Relaxed surfaces of Sc5N4 (I4/m)

Miller indices refer to the conventional cell with roughly a = 7.1 Å, c = 4.5 Å. A slab's termination, or an adsorbate's site, needn't be the most stable one. Unless it was free, the lattice is the bulk crystal's, which may come from another functional.

A (001) slab (20 N and 25 Sc atoms), relaxed in r2SCAN:
45
Lattice="7.1586 0 0 0 7.1586 0 0 0 23.8985" pbc="T T F"
Sc 0 0 7.401
N 5.033 0.71 7.482
Sc 2.787 1.324 7.519
N 0.71 2.126 7.482
Sc 5.835 2.787 7.519
Sc 1.324 4.372 7.519
N 6.448 5.033 7.482
Sc 4.372 5.835 7.519
N 2.126 6.448 7.482
Sc 4.93 0.779 9.717
N 2.858 1.438 9.669
Sc 0.779 2.229 9.717
N 5.721 2.858 9.669
Sc 3.579 3.579 9.689
N 1.438 4.301 9.669
Sc 6.38 4.93 9.717
N 4.301 5.721 9.669
Sc 2.229 6.38 9.717
Sc 0 0 11.949
N 5.019 0.724 11.949
Sc 2.799 1.342 11.949
N 0.724 2.14 11.949
Sc 5.816 2.799 11.949
Sc 1.342 4.36 11.949
N 6.434 5.019 11.949
Sc 4.36 5.816 11.949
N 2.14 6.434 11.949
Sc 4.93 0.779 14.182
N 2.858 1.438 14.23
Sc 0.779 2.229 14.182
N 5.721 2.858 14.23
Sc 3.579 3.579 14.209
N 1.438 4.301 14.23
Sc 6.38 4.93 14.182
N 4.301 5.721 14.23
Sc 2.229 6.38 14.182
N 5.033 0.71 16.416
Sc 2.787 1.324 16.38
N 0.71 2.126 16.416
Sc 5.835 2.787 16.38
Sc 1.324 4.372 16.38
N 6.448 5.033 16.416
Sc 4.372 5.835 16.38
N 2.126 6.448 16.416
Sc 0 0 16.498

A (310) slab (20 N and 25 Sc atoms), relaxed in r2SCAN:
45
Lattice="4.4993 0 0 2.2496 11.3188 0 0 0 24.173" pbc="T T F"
Sc 2.25 9.02 7.495
Sc 4.499 2.258 7.611
N 4.499 4.496 7.586
Sc 2.25 4.685 7.601
N 2.25 6.823 7.605
N 4.499 9.049 7.621
N 2.25 11.316 7.576
Sc 4.499 6.834 7.695
Sc 4.499 11.172 7.653
Sc 4.499 4.505 9.725
Sc 4.499 0.098 9.791
N 4.499 2.263 9.758
N 2.25 4.536 9.807
N 4.499 6.816 9.826
N 4.499 11.281 9.79
Sc 2.25 2.303 9.914
Sc 2.25 6.706 9.884
Sc 4.499 9.04 9.85
Sc 4.499 11.284 11.969
Sc 4.499 2.156 12.1
N 2.25 2.292 12.074
Sc 2.25 4.528 12.087
N 2.25 6.763 12.099
Sc 4.499 6.899 12.073
N 4.499 9.058 12.086
N 2.25 11.316 12.087
Sc 2.25 9.09 12.204
Sc 4.499 0.015 14.323
N 4.499 2.239 14.347
Sc 2.25 2.349 14.289
Sc 2.25 6.752 14.259
N 2.25 4.519 14.366
Sc 4.499 4.55 14.448
N 4.499 6.792 14.415
Sc 4.499 8.957 14.382
N 2.25 9.092 14.383
Sc 4.499 2.221 16.478
Sc 2.25 9.202 16.52
N 4.499 0.006 16.552
N 2.25 2.232 16.568
Sc 2.25 4.37 16.572
N 4.499 4.559 16.587
Sc 4.499 6.797 16.562
N 4.499 9.057 16.597
Sc 2.25 0.035 16.678
